Relaxed structures: I4/mmm WSi2(001) on Fm-3m TiN(100)

8 cells of WSi2(001) on 9 of TiN(100), with [1-10] along [011]; the film is strained by −0.9% and −0.9% in the plane and +0.5% along its normal. The learned potential PET-MAD placed the film on the substrate, for up to three pairs of terminations. DFT then relaxed up to 6 Å on each side of the interface, with the rest of the substrate held and the rest of the film rigid, and the same atoms of each slab alone.

The interface (54 N, 48 Si, 54 Ti and 24 W atoms), relaxed in r2SCAN+rVV10:
180
Lattice="8.9787 0 0 0 8.9787 0 0 0 38.4" pbc="T T F"
N 0.001 0 7.49
N 2.994 0 7.49
N 5.987 0 7.49
N 0.001 2.993 7.49
N 2.994 2.993 7.49
N 5.987 2.993 7.49
N 0.001 5.985 7.49
N 2.994 5.985 7.49
N 5.987 5.985 7.49
Ti 1.496 1.494 7.672
Ti 4.489 1.494 7.672
Ti 7.482 1.494 7.672
Ti 1.496 4.487 7.672
Ti 4.489 4.487 7.672
Ti 7.482 4.487 7.672
Ti 1.496 7.48 7.672
Ti 4.489 7.48 7.672
Ti 7.482 7.48 7.672
N 1.496 1.495 9.653
N 4.489 1.495 9.653
N 7.482 1.495 9.653
Ti 2.991 2.991 9.673
Ti 5.984 2.991 9.673
Ti 8.976 2.991 9.673
N 1.496 4.488 9.653
N 4.489 4.488 9.653
N 7.482 4.488 9.653
Ti 2.991 5.984 9.673
Ti 5.984 5.984 9.673
Ti 8.976 5.984 9.673
N 1.496 7.481 9.653
N 4.489 7.481 9.653
N 7.482 7.481 9.653
Ti 2.991 8.977 9.673
Ti 5.984 8.977 9.673
Ti 8.976 8.977 9.673
Ti 1.494 1.496 11.753
Ti 4.487 1.496 11.753
Ti 7.48 1.496 11.753
N -0.001 2.992 11.783
N 2.992 2.992 11.783
N 5.985 2.992 11.783
Ti 1.494 4.489 11.753
Ti 4.487 4.489 11.753
Ti 7.48 4.489 11.753
N -0.001 5.984 11.783
N 2.992 5.984 11.783
N 5.985 5.984 11.783
Ti 1.494 7.482 11.753
Ti 4.487 7.482 11.753
Ti 7.48 7.482 11.753
N -0.001 8.977 11.783
N 2.992 8.977 11.783
N 5.985 8.977 11.783
Ti 0.014 0.014 13.883
Ti 5.969 0.014 13.883
N 1.5 1.501 13.858
N 4.482 1.501 13.858
N 7.481 1.496 13.867
Ti 2.991 2.992 13.886
Ti 5.987 2.993 13.868
Ti 8.974 2.993 13.868
N 1.5 4.483 13.858
N 4.482 4.483 13.858
N 7.481 4.488 13.867
Ti 0.013 5.97 13.883
Ti 2.991 5.988 13.869
Ti 5.97 5.97 13.883
N 1.495 7.481 13.867
N 4.487 7.481 13.867
N 7.481 7.482 13.865
Ti 2.991 8.975 13.868
N 2.991 2.993 15.943
Ti 7.481 7.481 15.869
N 2.991 0 16.038
Ti 1.462 1.462 15.969
Ti 4.521 1.462 15.969
Ti 7.481 1.488 15.992
N -0.001 2.992 16.038
N 5.983 2.993 16.038
Ti 1.46 4.522 15.969
Ti 4.522 4.522 15.969
Ti 7.481 4.498 15.991
N 2.991 5.984 16.038
N 5.995 5.997 16.026
N 8.966 5.997 16.026
Ti 1.486 7.483 15.992
Ti 4.496 7.483 15.991
N 5.996 8.967 16.026
N 8.966 8.967 16.026
N 1.514 1.515 18.025
N 4.469 1.515 18.025
Ti 2.991 2.992 18.004
N 1.514 4.47 18.025
N 4.469 4.47 18.025
Ti 0.053 0.054 18.125
Ti 5.93 0.054 18.125
N 7.481 1.46 18.077
N 7.481 4.525 18.077
Ti 0.053 5.931 18.125
Ti 5.93 5.931 18.125
N 1.459 7.482 18.077
N 4.524 7.482 18.077
Ti 6.011 2.993 18.153
Ti 8.95 2.993 18.153
Ti 2.991 6.012 18.15
Ti 2.991 8.951 18.154
N 7.482 7.482 18.685
Si 2.996 2.993 20.537
Si 7.483 7.482 20.511
Si 0.739 0.736 20.557
Si 5.251 0.737 20.557
Si 7.485 2.993 20.59
Si 0.739 5.249 20.557
Si 5.252 5.249 20.557
Si 2.995 7.482 20.59
W 2.995 0.715 21.811
W 0.718 2.993 21.812
W 5.273 2.993 21.811
W 2.995 5.271 21.811
W 7.485 0.721 21.941
W 7.485 5.264 21.941
W 0.723 7.482 21.941
W 5.267 7.482 21.941
Si 0.743 0.741 23.14
Si 5.247 0.741 23.14
Si 2.995 2.993 23.093
Si 7.485 2.993 23.148
Si 0.743 5.245 23.14
Si 5.247 5.245 23.14
Si 2.995 7.482 23.148
Si 7.484 7.482 23.186
Si 2.995 0.75 24.448
Si 0.753 2.993 24.448
Si 5.238 2.993 24.448
Si 2.995 5.235 24.448
Si 7.485 0.748 24.464
Si 7.485 5.237 24.464
Si 0.751 7.482 24.464
Si 5.24 7.482 24.464
W 0.751 0.748 25.772
W 5.24 0.748 25.772
W 2.995 2.993 25.772
W 7.485 2.993 25.772
W 0.751 5.237 25.772
W 5.24 5.237 25.772
W 2.995 7.482 25.772
W 7.485 7.482 25.772
Si 2.996 0.746 27.07
Si 7.486 0.746 27.07
Si 0.752 2.991 27.07
Si 5.241 2.991 27.07
Si 2.996 5.236 27.07
Si 7.486 5.236 27.07
Si 0.752 7.48 27.07
Si 5.241 7.48 27.07
Si 0.754 0.746 28.381
Si 5.244 0.746 28.381
Si 2.999 2.991 28.381
Si 7.488 2.991 28.381
Si 0.754 5.236 28.381
Si 5.244 5.236 28.381
Si 2.999 7.48 28.381
Si 7.488 7.48 28.381
W 2.998 0.748 29.63
W 7.487 0.748 29.63
W 0.753 2.993 29.63
W 5.242 2.993 29.63
W 2.998 5.237 29.63
W 7.487 5.237 29.63
W 0.753 7.482 29.63
W 5.242 7.482 29.63
Si 0.756 0.748 30.931
Si 5.246 0.748 30.931
Si 3.001 2.992 30.931
Si 7.49 2.992 30.931
Si 0.756 5.237 30.931
Si 5.246 5.237 30.931
Si 3.001 7.482 30.931
Si 7.49 7.482 30.931

The strained slab of I4/mmm WSi2(001) alone (48 Si and 24 W atoms), relaxed in r2SCAN+rVV10:
72
Lattice="8.9787 0 0 0 8.9787 0 0 0 24" pbc="T T F"
Si 0.751 0.75 6.853
Si 5.241 0.75 6.853
Si 2.996 2.995 6.853
Si 7.486 2.995 6.853
Si 0.752 5.239 6.853
Si 5.241 5.239 6.853
Si 2.996 7.484 6.853
Si 7.486 7.484 6.853
W 2.996 0.75 8.12
W 7.486 0.75 8.12
W 0.751 2.995 8.12
W 5.241 2.995 8.12
W 2.996 5.239 8.12
W 7.486 5.239 8.12
W 0.751 7.484 8.12
W 5.241 7.484 8.12
Si 0.751 0.75 9.382
Si 5.241 0.75 9.382
Si 2.996 2.995 9.381
Si 7.485 2.995 9.381
Si 0.751 5.239 9.381
Si 5.241 5.239 9.381
Si 2.996 7.484 9.381
Si 7.485 7.484 9.381
Si 2.995 0.751 10.683
Si 7.484 0.751 10.683
Si 0.75 2.996 10.683
Si 5.239 2.996 10.683
Si 2.995 5.24 10.683
Si 7.484 5.24 10.683
Si 0.75 7.485 10.683
Si 5.239 7.485 10.683
W 0.75 0.751 11.999
W 5.239 0.751 11.999
W 2.995 2.996 11.999
W 7.484 2.996 11.999
W 0.75 5.241 11.999
W 5.239 5.241 11.999
W 2.995 7.485 11.999
W 7.484 7.485 11.999
Si 2.996 0.75 13.298
Si 7.485 0.75 13.298
Si 0.751 2.994 13.298
Si 5.24 2.994 13.298
Si 2.996 5.239 13.298
Si 7.485 5.239 13.298
Si 0.751 7.484 13.298
Si 5.24 7.484 13.298
Si 0.753 0.749 14.609
Si 5.243 0.749 14.609
Si 2.998 2.994 14.609
Si 7.487 2.994 14.609
Si 0.753 5.239 14.609
Si 5.243 5.239 14.609
Si 2.998 7.483 14.609
Si 7.487 7.483 14.609
W 2.997 0.751 15.858
W 7.486 0.751 15.858
W 0.752 2.996 15.858
W 5.242 2.996 15.858
W 2.997 5.241 15.858
W 7.486 5.241 15.858
W 0.752 7.485 15.858
W 5.242 7.485 15.858
Si 0.755 0.751 17.159
Si 5.245 0.751 17.159
Si 3 2.996 17.159
Si 7.489 2.996 17.159
Si 0.755 5.24 17.159
Si 5.245 5.24 17.159
Si 3 7.485 17.159
Si 7.489 7.485 17.159
